Relaxed structures from a DFT study of CO adsorbed on Ru(0001) precovered with 5.9 N per nm²

They can include metastable forms and reference structures, such as a clean host or a free molecule. Learned potentials proposed many of the starting structures, and made any amorphous part.

A slab (CN6ORu64), relaxed in rev-vdW-DF2 with the first 32 atoms held:
72
Lattice="10.8425 0 0 -5.4212 9.3898 0 0 0 22.5" pbc="T T F"
Ru 0 1.565 6
Ru 2.711 1.565 6
Ru 5.421 1.565 6
Ru 8.132 1.565 6
Ru -1.355 3.912 6
Ru 1.355 3.912 6
Ru 4.066 3.912 6
Ru 6.777 3.912 6
Ru -2.711 6.26 6
Ru 0 6.26 6
Ru 2.711 6.26 6
Ru 5.421 6.26 6
Ru -4.066 8.607 6
Ru -1.355 8.607 6
Ru 1.355 8.607 6
Ru 4.066 8.607 6
Ru 1.355 0.783 8.138
Ru 4.066 0.783 8.138
Ru 6.777 0.783 8.138
Ru 9.487 0.783 8.138
Ru 0 3.13 8.138
Ru 2.711 3.13 8.138
Ru 5.421 3.13 8.138
Ru 8.132 3.13 8.138
Ru -1.355 5.477 8.138
Ru 1.355 5.477 8.138
Ru 4.066 5.477 8.138
Ru 6.777 5.477 8.138
Ru -2.711 7.825 8.138
Ru 0 7.825 8.138
Ru 2.711 7.825 8.138
Ru 5.421 7.825 8.138
Ru -0.003 1.571 10.247
Ru 5.434 1.561 10.244
Ru -2.713 6.245 10.246
Ru 8.124 1.542 10.288
Ru 2.7 1.567 10.288
Ru -1.329 3.911 10.289
Ru 1.337 3.904 10.258
Ru 4.08 3.911 10.282
Ru 6.763 3.936 10.288
Ru -0.001 6.246 10.282
Ru 5.444 6.248 10.258
Ru 2.713 6.261 10.299
Ru -4.058 8.594 10.289
Ru -1.347 8.617 10.287
Ru 1.358 8.625 10.258
Ru 4.055 8.62 10.282
Ru 1.401 0.706 12.397
Ru 3.982 0.786 12.397
Ru 9.475 0.759 12.381
Ru 2.76 3.142 12.386
Ru 8.133 3.128 12.401
Ru 5.409 3.151 12.381
Ru -1.322 5.474 12.383
Ru 1.353 5.506 12.386
Ru 4.046 5.457 12.385
Ru -0.012 7.779 12.385
Ru 2.741 7.812 12.387
Ru -2.665 7.896 12.396
Ru 5.388 7.857 12.386
Ru 6.792 0.796 12.475
Ru -0.02 3.136 12.475
Ru 6.784 5.456 12.479
N 0.007 1.43 13.492
N 5.308 1.626 13.494
N 1.444 3.968 13.481
N -2.589 6.325 13.491
N 5.334 6.304 13.481
N 1.368 8.501 13.481
C 8.127 3.103 14.311
O 8.121 3.089 15.463

A slab (CN6ORu64), relaxed in rev-vdW-DF2 with the first 32 atoms held:
72
Lattice="10.8425 0 0 -5.4212 9.3898 0 0 0 22.5" pbc="T T F"
Ru 0 1.565 6
Ru 2.711 1.565 6
Ru 5.421 1.565 6
Ru 8.132 1.565 6
Ru -1.355 3.912 6
Ru 1.355 3.912 6
Ru 4.066 3.912 6
Ru 6.777 3.912 6
Ru -2.711 6.26 6
Ru 0 6.26 6
Ru 2.711 6.26 6
Ru 5.421 6.26 6
Ru -4.066 8.607 6
Ru -1.355 8.607 6
Ru 1.355 8.607 6
Ru 4.066 8.607 6
Ru 1.355 0.783 8.138
Ru 4.066 0.783 8.138
Ru 6.777 0.783 8.138
Ru 9.487 0.783 8.138
Ru 0 3.13 8.138
Ru 2.711 3.13 8.138
Ru 5.421 3.13 8.138
Ru 8.132 3.13 8.138
Ru -1.355 5.477 8.138
Ru 1.355 5.477 8.138
Ru 4.066 5.477 8.138
Ru 6.777 5.477 8.138
Ru -2.711 7.825 8.138
Ru 0 7.825 8.138
Ru 2.711 7.825 8.138
Ru 5.421 7.825 8.138
Ru -2.708 6.253 10.247
Ru 8.134 1.54 10.256
Ru 0.003 1.575 10.282
Ru 2.709 1.586 10.268
Ru 5.42 1.576 10.281
Ru -1.355 3.917 10.266
Ru 1.365 3.9 10.268
Ru 4.059 3.901 10.269
Ru 6.782 3.913 10.269
Ru -0.008 6.262 10.279
Ru 2.714 6.275 10.314
Ru 5.426 6.262 10.283
Ru -4.069 8.597 10.286
Ru -1.348 8.597 10.287
Ru 1.368 8.604 10.255
Ru 4.057 8.604 10.255
Ru 1.341 0.741 12.383
Ru 4.082 0.739 12.382
Ru 6.731 0.843 12.39
Ru 9.532 0.846 12.392
Ru -0.069 3.134 12.39
Ru 5.493 3.13 12.389
Ru -1.326 5.473 12.382
Ru 1.322 5.51 12.387
Ru 4.101 5.512 12.388
Ru 6.751 5.475 12.382
Ru -0.016 7.811 12.388
Ru 5.445 7.811 12.387
Ru -2.711 7.857 12.384
Ru 2.711 3.131 12.515
Ru 8.136 3.059 12.453
Ru 2.711 7.809 12.483
N -2.706 6.272 13.437
N 2.714 1.392 13.511
N 1.198 3.997 13.511
N 4.231 3.996 13.508
N 1.252 8.669 13.489
N 4.18 8.665 13.484
C 8.126 3.002 14.353
O 8.118 2.976 15.506

A slab (CN6ORu64), relaxed in rev-vdW-DF2 with the first 32 atoms held:
72
Lattice="10.8425 0 0 -5.4212 9.3898 0 0 0 22.5" pbc="T T F"
Ru 0 1.565 6
Ru 2.711 1.565 6
Ru 5.421 1.565 6
Ru 8.132 1.565 6
Ru -1.355 3.912 6
Ru 1.355 3.912 6
Ru 4.066 3.912 6
Ru 6.777 3.912 6
Ru -2.711 6.26 6
Ru 0 6.26 6
Ru 2.711 6.26 6
Ru 5.421 6.26 6
Ru -4.066 8.607 6
Ru -1.355 8.607 6
Ru 1.355 8.607 6
Ru 4.066 8.607 6
Ru 1.355 0.783 8.138
Ru 4.066 0.783 8.138
Ru 6.777 0.783 8.138
Ru 9.487 0.783 8.138
Ru 0 3.13 8.138
Ru 2.711 3.13 8.138
Ru 5.421 3.13 8.138
Ru 8.132 3.13 8.138
Ru -1.355 5.477 8.138
Ru 1.355 5.477 8.138
Ru 4.066 5.477 8.138
Ru 6.777 5.477 8.138
Ru -2.711 7.825 8.138
Ru 0 7.825 8.138
Ru 2.711 7.825 8.138
Ru 5.421 7.825 8.138
Ru 5.438 1.555 10.245
Ru 8.123 1.558 10.232
Ru 1.358 3.926 10.245
Ru 0.007 6.255 10.232
Ru 5.424 6.266 10.244
Ru -4.081 8.603 10.246
Ru 0.002 1.557 10.273
Ru 2.712 1.565 10.292
Ru -1.35 3.925 10.299
Ru 4.057 3.923 10.273
Ru 6.787 3.897 10.299
Ru -2.717 6.259 10.299
Ru 2.702 6.251 10.302
Ru -1.346 8.605 10.271
Ru 1.356 8.624 10.304
Ru 4.08 8.597 10.302
Ru 2.712 7.824 12.332
Ru 1.35 0.813 12.386
Ru 4.047 0.761 12.382
Ru 9.52 0.772 12.384
Ru 0.007 3.078 12.383
Ru 2.743 3.119 12.385
Ru 5.373 3.149 12.383
Ru 6.789 5.413 12.44
Ru 4.039 5.455 12.385
Ru -2.665 7.857 12.385
Ru -0.009 7.854 12.387
Ru 6.78 0.754 12.47
Ru 8.182 3.174 12.462
Ru -1.422 5.503 12.46
Ru 1.378 5.496 12.466
Ru 5.39 7.84 12.467
N 8.248 1.529 13.515
N 5.326 1.607 13.485
N 1.374 3.803 13.483
N 5.36 6.168 13.504
N -0.027 6.367 13.517
N -3.982 8.668 13.482
C -2.618 4.639 13.977
O -2.675 4.673 15.154

A slab (CN6ORu64), relaxed in rev-vdW-DF2 with the first 32 atoms held:
72
Lattice="10.8425 0 0 -5.4212 9.3898 0 0 0 22.5" pbc="T T F"
Ru 0 1.565 6
Ru 2.711 1.565 6
Ru 5.421 1.565 6
Ru 8.132 1.565 6
Ru -1.355 3.912 6
Ru 1.355 3.912 6
Ru 4.066 3.912 6
Ru 6.777 3.912 6
Ru -2.711 6.26 6
Ru 0 6.26 6
Ru 2.711 6.26 6
Ru 5.421 6.26 6
Ru -4.066 8.607 6
Ru -1.355 8.607 6
Ru 1.355 8.607 6
Ru 4.066 8.607 6
Ru 1.355 0.783 8.138
Ru 4.066 0.783 8.138
Ru 6.777 0.783 8.138
Ru 9.487 0.783 8.138
Ru 0 3.13 8.138
Ru 2.711 3.13 8.138
Ru 5.421 3.13 8.138
Ru 8.132 3.13 8.138
Ru -1.355 5.477 8.138
Ru 1.355 5.477 8.138
Ru 4.066 5.477 8.138
Ru 6.777 5.477 8.138
Ru -2.711 7.825 8.138
Ru 0 7.825 8.138
Ru 2.711 7.825 8.138
Ru 5.421 7.825 8.138
Ru -1.357 3.918 10.247
Ru 4.08 3.909 10.245
Ru -4.068 8.592 10.246
Ru 0.008 1.552 10.289
Ru 2.72 1.575 10.287
Ru 5.425 1.583 10.258
Ru 8.122 1.577 10.282
Ru 1.345 3.914 10.288
Ru 6.77 3.889 10.289
Ru -2.684 6.258 10.29
Ru -0.018 6.251 10.258
Ru 2.726 6.258 10.281
Ru 5.408 6.283 10.288
Ru -1.356 8.592 10.282
Ru 1.358 8.608 10.299
Ru 4.089 8.596 10.258
Ru 4.055 0.737 12.385
Ru 6.808 0.77 12.387
Ru 9.456 0.814 12.386
Ru 1.402 0.854 12.396
Ru 0.047 3.053 12.396
Ru 2.628 3.134 12.397
Ru 8.121 3.106 12.382
Ru 1.406 5.49 12.386
Ru 4.055 5.499 12.381
Ru 6.779 5.476 12.403
Ru -2.677 7.822 12.384
Ru 2.692 7.805 12.385
Ru -0.001 7.854 12.387
Ru 5.437 3.144 12.475
Ru -1.372 5.483 12.475
Ru 5.431 7.803 12.48
N 5.434 1.459 13.481
N -1.346 3.778 13.491
N 3.954 3.974 13.494
N 0.091 6.316 13.481
N -3.943 8.673 13.492
N 3.979 8.651 13.481
C 6.779 5.465 14.314
O 6.782 5.458 15.466
